Relaxed structures from a DFT study of interstitial O near the interface of amorphous Al2O3 on amorphous InGa3Zn2O8

They can include metastable forms and reference structures, such as a clean host or a free molecule. Learned potentials proposed many of the starting structures, and made any amorphous part.

A periodic cell (Al52Ga30In10O159Zn20, charge -1, net moment 1 μB), relaxed in r2SCAN:
271
Lattice="11 0 0 0 11 0 0 0 25.3497" pbc="T T T"
Al 6.615 8.311 0.05
Ga 8.339 3.956 0.277
O 5.336 6.934 0.267
O 0.294 9.905 0.269
In 2.406 3.871 0.431
Zn 3.532 0.781 0.585
Zn 7.409 0.277 0.763
Ga 9.579 9.147 0.889
Ga 5.409 5.105 0.982
Ga 3.281 7.228 1.046
O 5.725 3.155 1.214
O 8.866 5.503 1.243
O 1.413 7.715 1.215
O 3.556 5.361 1.283
In 10.887 6.201 1.33
O 3.351 10.095 1.485
O 8.943 2.816 1.588
O 0.276 0.966 1.728
O 2.92 2.285 1.68
Zn 10.886 2.837 1.704
O 6.391 8.547 1.841
Zn 1.538 9.691 1.88
O 8.883 10.564 2.137
O 6.023 0.308 2.33
O 0.703 4.432 2.349
O 9.757 7.885 2.381
Ga 5.991 2.117 2.661
O 5.976 5.636 2.709
O 3.842 7.778 2.728
Zn 8.214 6.345 2.923
Ga 4.419 10.253 2.93
Ga 10.236 0.342 3.154
Zn 8.779 3.589 3.308
Ga 5.644 7.486 3.332
Ga 2.848 2.037 3.474
In 7.423 9.639 3.462
O 0.421 9.847 3.523
O 0.942 6.702 3.798
O 3.141 0.288 3.933
O 7.272 2.456 3.912
O 4.625 2.659 3.867
Zn 4.756 4.739 3.891
Ga 10.75 8.087 3.96
Ga 1.224 4.794 4.083
O 7.399 7.64 4.1
O 9.973 1.855 4.237
O 8.886 5.13 4.333
Zn 2.801 7.163 4.298
O 5.376 9.535 4.307
O 1.694 2.833 4.603
O 3.029 5.128 4.667
Zn 1.764 10.449 4.908
O 8.69 10.637 4.869
O 4.777 7.184 5.098
Ga 8.293 1.483 5.182
Ga 5.518 2.534 5.542
O 5.931 4.341 5.565
O 2.562 8.748 5.572
O 0.529 4.675 5.838
O 10.391 8.087 5.757
Zn 10.716 2.86 5.857
Ga 4.443 8.845 5.94
O 6.615 1.131 6.004
In 7.855 5.042 6.162
O 8.737 2.885 6.438
Zn 4.833 5.896 6.445
In 2.464 3.87 6.523
O 0.597 10.447 6.456
O 4.091 2.462 6.728
Zn 10.808 6.276 6.711
In 9.245 9.621 6.684
O 4.573 10.434 6.936
Ga 1.286 8.74 7.092
O 7.199 9.199 7.243
Ga 6.358 10.813 7.3
O 0.993 2.451 7.434
O 9.18 5.798 7.495
O 6.356 6.03 7.633
O 1.315 7.016 7.638
Zn 1.55 0.553 7.707
O 3.681 5.082 7.766
O 4.267 8.046 7.819
O 8.905 0.393 7.913
Ga 4.488 1.931 8.441
In 8.079 2.255 8.439
O 6.169 1.167 8.628
O 10.06 9.125 8.583
O 2.049 9.612 8.571
Zn 2.934 6.722 8.729
Ga 3.903 9.812 8.651
In 6.254 7.853 8.754
O 3.206 0.758 8.921
Ga 5.474 4.842 8.934
O 7.15 4.011 9.093
Ga 0.391 2.724 9.19
Zn 8.783 5.175 9.262
O 9.679 3.253 9.505
O 5.508 9.706 9.639
Ga 9.649 10.804 9.593
O 0.25 0.873 9.685
O 4.552 3.292 9.675
O 1.652 3.941 9.802
Ga 9.581 7.947 9.899
O 4.905 6.306 9.953
O 7.849 7.291 9.973
O 10.154 6.262 10.319
Zn 1.851 10.986 10.253
Zn 6.375 0.238 10.503
O 8.278 0.932 10.469
O 2.241 6.897 10.693
Ga 3.115 3.331 10.806
In 0.801 5.398 11.141
O 9.837 9.463 11.057
O 2.932 9.787 11.215
O 2.47 1.752 11.523
In 9.157 2.527 11.603
Zn 7.843 6.299 11.725
Ga 4.399 6.387 11.727
Ga 2.196 8.3 11.932
O 5.353 1.004 12.003
O 0.003 3.504 11.957
O 3.529 4.67 12.036
O 8.255 4.441 12.13
Zn 3.667 0.183 12.381
O 6.07 6.882 12.403
Ga 1.1 1.548 12.797
O 10.315 1.09 12.855
Ga 9.85 9.081 12.861
O 3.525 7.51 12.995
O 8.513 7.787 13.014
O 0.656 8.319 13.036
O 0.63 5.624 13.277
Ga 6.183 1.846 13.372
O 2.009 0.051 13.474
Ga 6.743 8.216 13.526
O 8.031 2.094 13.591
O 5.996 3.66 13.65
Al 0.058 4.028 13.665
Zn 4.123 4.145 13.756
Al 7.838 4.066 13.807
O 6.588 10.014 13.769
O 1.291 2.838 14.077
Al 0.721 7.029 14.284
O 9.725 10.009 14.452
Ga 9.463 0.932 14.585
O 9.56 4.009 14.597
O 7.514 5.58 14.788
Al 3.767 7.496 14.819
O 4.23 5.699 15.023
O 5.527 1.351 15.094
O 5.788 7.606 15.095
O 3.393 9.292 15.103
Al 2.04 10.472 15.114
O 2.119 6.777 15.272
Al 6.497 10.837 15.294
O 10.366 7.266 15.351
O 3.318 3.425 15.499
Al 5.903 5.778 15.62
Al 8.796 6.484 15.715
Al 1.477 2.506 15.846
O 8.082 0.376 15.905
O 10.565 1.895 15.917
Al 2.585 5.121 15.896
O 2.325 0.949 16.034
Al 9.987 8.985 15.959
O 0.723 9.657 16.033
Al 4.827 2.688 16.149
O 0.888 4.277 16.137
O 8.298 8.202 16.091
Al 9.88 3.573 16.4
O 5.862 4.113 16.475
O 5.778 9.811 16.511
Al 6.623 8.21 16.729
Al 4.111 9.367 16.732
O 9.042 5.183 16.933
O 8.162 2.873 16.961
O 4.123 7.66 17.04
O 6.732 6.368 17.18
Al 7.376 4.419 17.37
Al 8.054 1.211 17.472
O 2.718 5.318 17.641
O 4.397 1.949 17.655
O 2.975 10.205 17.666
O 1.631 2.526 17.809
Al 1.216 9.627 17.761
Al 2.769 1.03 17.919
O 10.26 9.114 18.088
O 10.385 3.462 18.233
Al 1.253 4.348 18.237
Al 2.958 6.992 18.176
O 1.486 7.964 18.23
O 6.622 0.633 18.334
O 9.439 0.802 18.496
O 6.925 8.55 18.455
O 0.981 0.195 18.597
Al 0.007 1.799 18.555
O 0.195 5.742 18.581
Al 7.323 6.842 18.932
Al 9.546 5.066 18.971
Al 10.836 7.442 18.951
O 7.583 4.791 19.096
O 9.07 6.878 19.093
Al 5.22 1.587 19.216
Al 9.522 10.226 19.349
Al 6.463 10.081 19.364
O 3.487 0.955 19.672
O 4.837 9.352 19.716
O 3.512 6.841 19.828
O 1.935 4.255 20.047
O 6.028 6.461 20.096
O 6.023 2.942 20.162
O 8.022 10.051 20.246
O 0.541 1.884 20.27
Al 1.07 0.131 20.477
O 5.789 0.486 20.621
Al 6.215 4.731 20.562
O 2.225 9.737 20.619
O 9.831 4.731 20.706
O 0.273 7.514 20.673
Al 4.982 7.836 20.706
Al 3.889 10.51 20.689
Al 2.972 5.499 20.818
O 10.522 10.3 20.764
Al 1.345 3.065 21.237
O 4.424 4.659 21.434
Al 6.627 1.828 21.516
Al 0.074 5.875 21.562
Al 1.825 8.144 21.565
O 6.322 8.526 21.728
Al 7.666 9.554 21.924
O 8.297 2.368 22.027
O 1.845 6.242 21.95
O 3.688 8.153 21.986
O 7.23 4.94 22.088
O 2.74 2.475 22.243
Al 8.915 4.248 22.185
O 1.083 0.381 22.263
O 0.45 3.994 22.417
O 4.002 10.942 22.504
Al 10.696 10.162 22.588
Al 4.172 3.424 22.691
O 9.169 9.051 22.713
O 7.148 0.108 22.84
O 9.794 6.088 22.786
O 5.666 2.492 22.857
Al 2.545 0.841 23.014
O 0.884 8.82 23.044
Al 8.484 1.326 23.496
O 5.008 6.321 23.505
Al 6.669 5.802 23.56
Al 9.232 7.505 23.618
Al 4.28 7.927 23.618
Al 5.448 10.777 23.571
O 10.019 0.485 23.859
O 9.273 3.837 23.984
Al 0.036 4.006 24.094
O 7.595 7.153 24.22
O 5.429 9.156 24.273
O 4.062 3.51 24.455
O 2.103 0.619 24.658
O 2.872 7.936 24.668
Al 5.769 2.61 24.761
O 6.66 4.524 24.846
Al 1.072 8.362 24.79
O 5.179 0.88 24.918
O 7.548 1.883 24.898
O 0.887 5.205 25.043
O 10.297 7.71 25.02
O 0.52 2.622 25.087
Al 0.399 0.758 25.215
O 7.977 9.528 25.345

A periodic cell (Al52Ga30In10O159Zn20, net moment 2 μB), relaxed in r2SCAN:
271
Lattice="11 0 0 0 11 0 0 0 25.3497" pbc="T T T"
Al 6.617 8.29 0.04
Ga 8.331 3.924 0.265
O 5.326 6.921 0.265
O 0.29 9.894 0.275
In 2.413 3.852 0.408
Zn 3.536 0.765 0.583
Zn 7.392 0.269 0.747
Ga 9.569 9.143 0.89
Ga 5.41 5.095 0.971
Ga 3.263 7.196 1.043
O 5.73 3.148 1.211
O 8.841 5.495 1.241
O 1.4 7.701 1.223
O 3.555 5.334 1.287
In 10.872 6.189 1.316
O 3.355 10.098 1.526
O 8.961 2.815 1.586
O 0.278 0.961 1.724
O 2.917 2.275 1.678
Zn 10.906 2.834 1.696
O 6.447 8.496 1.851
Zn 1.537 9.679 1.879
O 8.879 10.556 2.135
O 6.026 0.306 2.351
O 0.67 4.444 2.368
O 9.724 7.866 2.4
Ga 6.005 2.124 2.663
O 5.983 5.635 2.701
O 3.833 7.741 2.727
Zn 8.193 6.359 2.893
Ga 4.409 10.315 2.972
Ga 10.233 0.342 3.146
Zn 8.799 3.59 3.303
Ga 5.627 7.482 3.302
Ga 2.846 2.058 3.473
In 7.414 9.65 3.466
O 0.416 9.841 3.52
O 0.96 6.715 3.819
O 7.285 2.468 3.908
O 4.63 2.665 3.863
Zn 4.756 4.733 3.878
O 3.14 0.32 3.977
Ga 10.747 8.085 3.963
Ga 1.224 4.803 4.09
O 7.376 7.623 4.123
O 9.977 1.851 4.24
O 8.864 5.156 4.306
Zn 2.806 7.167 4.316
O 5.37 9.519 4.298
O 1.697 2.861 4.601
O 3.038 5.148 4.68
Zn 1.753 10.448 4.909
O 8.683 10.635 4.866
O 4.792 7.186 5.1
Ga 8.291 1.484 5.18
Ga 5.509 2.536 5.548
O 5.924 4.346 5.559
O 2.576 8.749 5.567
O 0.517 4.68 5.844
O 10.376 8.079 5.755
Zn 10.723 2.85 5.859
O 6.61 1.133 5.996
Ga 4.451 8.862 5.956
In 7.853 5.023 6.149
O 8.736 2.894 6.429
Zn 4.825 5.898 6.439
In 2.455 3.875 6.538
O 0.593 10.437 6.454
O 4.085 2.477 6.734
Zn 10.8 6.283 6.716
In 9.242 9.62 6.684
O 4.581 10.449 6.942
Ga 1.288 8.742 7.098
O 7.192 9.196 7.231
Ga 6.37 10.822 7.31
O 0.991 2.452 7.431
O 9.162 5.802 7.484
O 6.349 6.04 7.611
O 1.326 7.011 7.622
Zn 1.524 0.544 7.731
O 3.693 5.098 7.764
O 4.277 8.052 7.813
O 8.892 0.393 7.904
Ga 4.488 1.934 8.444
In 8.083 2.262 8.442
O 6.174 1.182 8.627
O 10.063 9.129 8.578
O 2.054 9.614 8.566
Zn 2.937 6.743 8.739
Ga 3.905 9.829 8.659
In 6.259 7.864 8.765
O 3.21 0.76 8.926
Ga 5.462 4.845 8.94
O 7.148 4.037 9.053
Ga 0.39 2.737 9.191
Zn 8.79 5.193 9.271
O 9.676 3.267 9.499
O 5.52 9.719 9.631
Ga 9.649 10.809 9.588
O 0.256 0.875 9.658
O 4.551 3.298 9.675
O 1.66 3.947 9.791
O 4.912 6.318 9.946
Ga 9.588 7.953 9.902
O 7.863 7.265 9.956
Zn 1.867 0.028 10.281
O 10.188 6.271 10.285
Zn 6.38 0.251 10.509
O 8.284 0.946 10.458
O 2.261 6.907 10.691
Ga 3.113 3.333 10.81
In 0.816 5.406 11.143
O 9.827 9.471 11.051
O 2.943 9.795 11.206
O 2.465 1.752 11.521
In 9.161 2.531 11.609
Zn 7.829 6.306 11.734
Ga 4.387 6.399 11.724
O 0.007 3.513 11.947
Ga 2.198 8.315 11.933
O 5.352 1.014 11.999
O 3.525 4.677 12.032
O 8.254 4.449 12.121
Zn 3.681 0.174 12.398
O 6.059 6.901 12.391
Ga 1.104 1.546 12.809
O 10.319 1.094 12.852
Ga 9.846 9.087 12.858
O 3.518 7.518 12.997
O 8.504 7.798 13.001
O 0.653 8.323 13.025
O 0.635 5.629 13.272
Ga 6.183 1.854 13.372
O 2.016 0.048 13.472
Ga 6.736 8.227 13.524
O 8.034 2.1 13.584
O 5.997 3.668 13.64
Al 0.058 4.034 13.657
Al 7.838 4.073 13.802
Zn 4.125 4.153 13.755
O 6.58 10.025 13.764
O 1.291 2.846 14.076
Al 0.724 7.035 14.279
O 9.725 10.014 14.448
Ga 9.461 0.936 14.585
O 9.562 4.016 14.591
O 7.515 5.585 14.783
Al 3.765 7.5 14.823
O 4.229 5.704 15.021
O 5.526 1.359 15.091
O 5.788 7.61 15.092
O 3.394 9.297 15.101
Al 2.04 10.473 15.117
O 2.116 6.781 15.273
O 10.365 7.27 15.342
Al 6.494 10.843 15.292
O 3.316 3.43 15.498
Al 5.903 5.782 15.618
Al 8.797 6.486 15.711
Al 1.476 2.509 15.847
O 8.081 0.38 15.902
O 10.564 1.898 15.913
Al 2.585 5.125 15.896
O 2.323 0.951 16.032
Al 9.986 8.987 15.952
O 0.721 9.656 16.032
Al 4.824 2.693 16.148
O 0.887 4.279 16.145
O 8.299 8.205 16.087
Al 9.881 3.576 16.397
O 5.862 4.117 16.47
O 5.779 9.815 16.511
Al 6.625 8.214 16.725
Al 4.112 9.371 16.73
O 9.045 5.187 16.932
O 8.164 2.876 16.958
O 4.122 7.664 17.036
O 6.733 6.37 17.178
Al 7.377 4.421 17.365
Al 8.055 1.214 17.469
O 2.717 5.321 17.642
O 4.395 1.95 17.653
O 2.974 10.205 17.667
O 1.628 2.522 17.811
Al 1.215 9.626 17.76
Al 2.768 1.03 17.917
O 10.258 9.11 18.09
O 10.384 3.462 18.234
Al 1.254 4.344 18.231
Al 2.96 6.995 18.174
O 1.485 7.963 18.236
O 6.623 0.635 18.335
O 9.437 0.8 18.497
O 6.928 8.552 18.452
O 0.979 0.191 18.6
Al 0.006 1.797 18.557
O 0.197 5.739 18.598
Al 7.323 6.844 18.928
Al 10.832 7.443 18.944
Al 9.544 5.058 18.974
O 7.582 4.789 19.094
O 9.072 6.875 19.099
Al 5.22 1.587 19.211
Al 9.519 10.223 19.348
Al 6.464 10.082 19.357
O 3.487 0.955 19.671
O 4.843 9.349 19.724
O 3.517 6.842 19.827
O 1.94 4.249 20.044
O 6.033 6.463 20.099
O 6.022 2.94 20.163
O 8.019 10.046 20.249
O 0.537 1.878 20.275
Al 1.069 0.125 20.477
O 5.786 0.483 20.622
Al 6.218 4.729 20.552
O 2.231 9.736 20.627
O 9.824 4.72 20.711
O 0.271 7.506 20.676
Al 4.982 7.833 20.71
Al 3.896 10.514 20.688
Al 2.977 5.494 20.806
O 10.524 10.283 20.763
Al 1.351 3.058 21.232
O 4.425 4.656 21.437
Al 6.625 1.824 21.509
Al 0.07 5.853 21.566
Al 1.833 8.149 21.57
O 6.317 8.517 21.751
O 1.841 6.245 21.931
Al 7.664 9.546 21.924
O 8.296 2.359 22.027
O 3.686 8.143 21.995
O 7.227 4.931 22.085
O 2.74 2.462 22.243
Al 8.903 4.227 22.18
O 1.077 0.371 22.267
O 0.468 4.001 22.413
O 4.005 10.934 22.51
Al 10.693 10.153 22.587
Al 4.175 3.411 22.681
O 9.167 9.044 22.715
O 7.15 0.097 22.848
O 9.801 6.083 22.793
O 5.667 2.477 22.858
Al 2.543 0.828 23.013
O 0.879 8.809 23.048
Al 8.483 1.314 23.494
O 5.002 6.311 23.513
Al 6.667 5.792 23.553
Al 9.23 7.497 23.616
Al 4.275 7.92 23.626
Al 5.451 10.765 23.572
O 10.018 0.476 23.864
O 9.277 3.829 23.979
Al 0.038 4.002 24.086
O 7.593 7.14 24.221
O 5.423 9.148 24.288
O 4.066 3.496 24.449
O 2.107 0.601 24.662
O 2.864 7.925 24.677
Al 5.769 2.601 24.756
O 6.657 4.514 24.839
Al 1.064 8.354 24.792
O 5.197 0.863 24.932
O 7.555 1.888 24.899
O 0.887 5.196 25.046
O 10.284 7.702 25.031
O 0.531 2.616 25.078
Al 0.4 0.749 25.211
O 7.967 9.522 25.345

A periodic cell (Al52Ga30In10O159Zn20, charge +1, net moment 1 μB), relaxed in r2SCAN:
271
Lattice="11 0 0 0 11 0 0 0 25.3497" pbc="T T T"
O 7.918 9.422 0.096
Ga 8.393 3.854 0.252
O 0.276 9.926 0.252
In 2.555 3.962 0.453
Zn 7.543 0.315 0.684
Zn 3.62 0.641 0.699
O 6.416 6.885 0.795
O 5.409 8.008 0.874
Ga 9.583 9.1 0.888
Ga 5.564 5.108 1.041
O 3.772 5.602 1.02
O 8.974 5.425 1.122
Ga 3.384 7.47 1.08
O 5.795 3.175 1.234
In 10.987 6.196 1.24
O 1.486 7.755 1.199
O 9.04 2.785 1.62
O 3.019 2.297 1.663
Zn 10.983 2.863 1.702
O 3.293 10.008 1.696
O 0.371 0.962 1.775
Zn 1.4 9.8 1.912
O 8.943 10.535 2.111
O 6.251 0.339 2.171
O 0.866 4.465 2.281
O 9.81 7.788 2.281
Ga 6.003 2.066 2.66
Zn 8.233 6.399 2.695
O 5.872 5.505 2.892
O 3.844 7.755 2.917
Ga 10.225 0.373 3.152
Zn 8.722 3.624 3.293
O 7.232 7.939 3.3
Ga 2.789 1.989 3.444
Ga 5.563 7.282 3.511
Ga 3.79 9.78 3.46
In 7.232 9.978 3.463
O 0.313 9.819 3.587
O 4.61 2.505 3.895
O 7.261 2.452 3.939
O 0.87 6.694 3.858
Ga 10.632 8.059 3.934
O 2.784 0.29 4.044
Zn 4.695 4.547 4.003
Ga 1.222 4.787 4.077
O 9.964 1.861 4.271
O 8.675 5.228 4.254
O 5.358 9.708 4.404
Zn 2.68 7.126 4.456
O 1.712 2.919 4.561
O 3.028 5.197 4.728
O 8.625 10.674 4.898
O 2.876 8.917 5.115
Zn 1.529 10.357 5.118
Ga 8.259 1.504 5.214
O 5.081 7.205 5.303
Ga 5.432 2.415 5.606
O 9.99 7.997 5.624
O 5.861 4.225 5.674
O 0.455 4.67 5.811
Zn 10.666 2.868 5.877
Ga 4.546 8.858 6.043
O 6.603 1.1 6.098
In 7.789 4.978 6.169
O 8.708 2.852 6.496
In 2.378 3.856 6.549
Zn 4.766 5.804 6.509
Zn 10.708 6.325 6.567
In 9.08 9.57 6.678
O 0.483 10.317 6.675
O 3.983 2.418 6.755
O 4.5 10.453 7.038
O 7.055 9.15 7.218
O 0.927 2.426 7.438
O 1.301 7.071 7.423
Ga 6.286 10.8 7.429
O 9.151 5.728 7.463
O 6.3 5.966 7.706
Ga 0.813 8.758 7.738
Zn 1.503 0.553 7.778
O 3.54 5.082 7.779
O 4.171 8.057 7.87
O 8.809 0.251 8.069
Ga 4.418 1.931 8.468
In 8.029 2.223 8.488
O 10.082 8.871 8.475
O 6.111 1.197 8.698
Zn 2.831 6.706 8.691
Ga 3.83 9.8 8.74
In 6.161 7.818 8.794
O 3.133 0.758 8.947
O 1.97 9.595 8.852
Ga 5.503 4.821 9.039
Ga 0.366 2.726 9.212
O 7.155 3.983 9.208
Zn 8.785 5.127 9.241
O 9.652 3.22 9.517
O 5.5 9.73 9.629
O 0.223 0.875 9.725
O 4.508 3.306 9.68
O 1.614 3.953 9.803
Ga 9.577 10.912 9.761
Ga 9.496 7.913 9.924
O 4.878 6.295 10
O 7.771 7.336 9.999
O 10.063 6.232 10.348
Zn 1.867 0.062 10.388
Zn 6.305 0.252 10.57
O 8.206 0.991 10.559
O 2.08 6.957 10.586
Ga 3.076 3.362 10.821
O 9.809 9.476 10.992
In 0.754 5.413 11.147
O 3 9.811 11.274
O 2.449 1.775 11.534
In 9.131 2.585 11.643
Zn 7.866 6.304 11.734
Ga 4.466 6.362 11.79
Ga 2.205 8.3 11.874
O 10.995 3.522 11.978
O 3.516 4.689 12.046
O 5.317 1.038 12.051
O 8.249 4.466 12.16
O 6.108 6.883 12.44
Zn 3.671 0.183 12.489
O 10.292 1.089 12.827
Ga 1.069 1.577 12.8
Ga 9.872 9.112 12.842
O 3.505 7.485 12.957
O 8.535 7.829 12.973
O 0.657 8.342 12.993
O 0.633 5.649 13.271
Ga 6.189 1.875 13.395
O 1.966 0.072 13.474
Ga 6.776 8.243 13.535
O 8.034 2.123 13.623
O 5.995 3.688 13.656
Al 0.07 4.059 13.69
Zn 4.113 4.128 13.757
Al 7.836 4.088 13.834
O 6.603 10.039 13.764
O 1.299 2.856 14.073
Al 0.728 7.063 14.262
O 9.741 10.026 14.436
Ga 9.463 0.945 14.579
O 9.565 4.037 14.606
O 7.524 5.601 14.803
Al 3.766 7.505 14.793
O 4.231 5.71 14.997
O 5.538 1.367 15.108
O 5.794 7.623 15.083
O 3.394 9.31 15.061
Al 2.027 10.48 15.107
O 2.12 6.798 15.257
O 10.374 7.283 15.333
Al 6.511 10.855 15.295
O 3.324 3.428 15.491
Al 5.9 5.795 15.612
Al 8.814 6.494 15.717
Al 1.49 2.509 15.838
O 8.101 0.378 15.904
O 10.572 1.9 15.902
Al 2.585 5.129 15.86
Al 9.992 8.998 15.939
O 2.338 0.951 16.025
O 0.728 9.655 16.032
O 0.891 4.284 16.112
O 8.306 8.214 16.08
Al 4.833 2.703 16.154
Al 9.891 3.578 16.39
O 5.863 4.132 16.471
O 5.784 9.824 16.503
Al 6.627 8.222 16.712
Al 4.114 9.382 16.689
O 9.055 5.196 16.944
O 8.172 2.889 16.952
O 4.124 7.675 17
O 6.73 6.383 17.179
Al 7.378 4.432 17.358
Al 8.077 1.226 17.461
O 2.731 5.312 17.602
O 4.408 1.962 17.659
O 2.995 10.206 17.658
O 1.644 2.53 17.791
Al 1.232 9.63 17.759
Al 2.786 1.034 17.905
Al 2.959 6.984 18.116
O 10.286 9.118 18.102
O 10.406 3.469 18.213
Al 1.274 4.348 18.208
O 1.51 7.972 18.245
O 6.643 0.646 18.314
O 6.936 8.562 18.438
O 9.453 0.812 18.498
Al 0.025 1.805 18.543
O 0.995 0.199 18.587
O 0.233 5.753 18.562
Al 9.579 5.079 18.921
Al 7.354 6.857 18.907
Al 10.855 7.449 18.946
O 7.576 4.814 19.087
O 9.095 6.884 19.072
Al 5.24 1.6 19.214
Al 6.483 10.104 19.32
Al 9.558 10.237 19.344
O 3.496 0.959 19.665
O 3.58 6.782 19.746
O 4.877 9.345 19.727
O 1.986 4.247 20.018
O 6.064 2.926 20.166
O 6.114 6.522 20.158
O 8.04 10.011 20.227
O 0.572 1.889 20.254
Al 1.099 0.145 20.466
Al 6.272 4.72 20.539
O 5.814 0.469 20.592
O 9.889 4.737 20.647
Al 4.906 7.786 20.593
O 2.234 9.736 20.601
O 0.27 7.501 20.681
Al 3.898 10.518 20.669
Al 3.031 5.473 20.785
O 10.537 10.341 20.778
Al 1.428 3.037 21.203
O 4.489 4.664 21.43
Al 6.712 1.785 21.508
Al 0.164 5.808 21.51
Al 1.812 8.153 21.536
O 6.406 8.552 21.745
O 8.379 2.413 21.921
O 1.908 6.247 21.899
O 3.705 8.134 21.899
Al 7.779 9.692 21.944
Al 8.983 4.248 22.102
O 7.288 4.901 22.052
O 2.799 2.471 22.242
O 1.136 0.407 22.263
O 0.528 3.972 22.367
O 4.015 10.959 22.468
Al 10.748 10.226 22.603
Al 4.24 3.405 22.669
O 9.239 9.101 22.732
O 7.194 0.202 22.762
O 5.712 2.429 22.849
O 9.919 5.962 22.799
Al 2.589 0.852 23.048
O 0.913 8.837 23.029
Al 8.742 1.694 23.524
Al 6.696 5.759 23.497
Al 9.411 7.474 23.499
Al 4.272 7.93 23.522
Al 5.502 10.926 23.463
O 5.164 6.479 23.668
O 5.602 9.17 23.849
O 10.093 0.573 23.872
O 9.367 3.593 23.91
O 7.737 7.134 23.901
Al 0.143 3.975 24.052
O 4.135 3.5 24.435
O 2.186 0.565 24.703
O 2.966 8.137 24.664
Al 5.791 2.609 24.771
O 6.741 4.507 24.818
Al 1.136 8.432 24.788
O 5.205 0.859 24.92
O 7.603 1.94 24.881
Al 6.742 8.231 24.92
O 0.994 5.193 24.981
O 10.372 7.707 24.97
O 0.614 2.624 25.099
Al 0.478 0.781 25.234
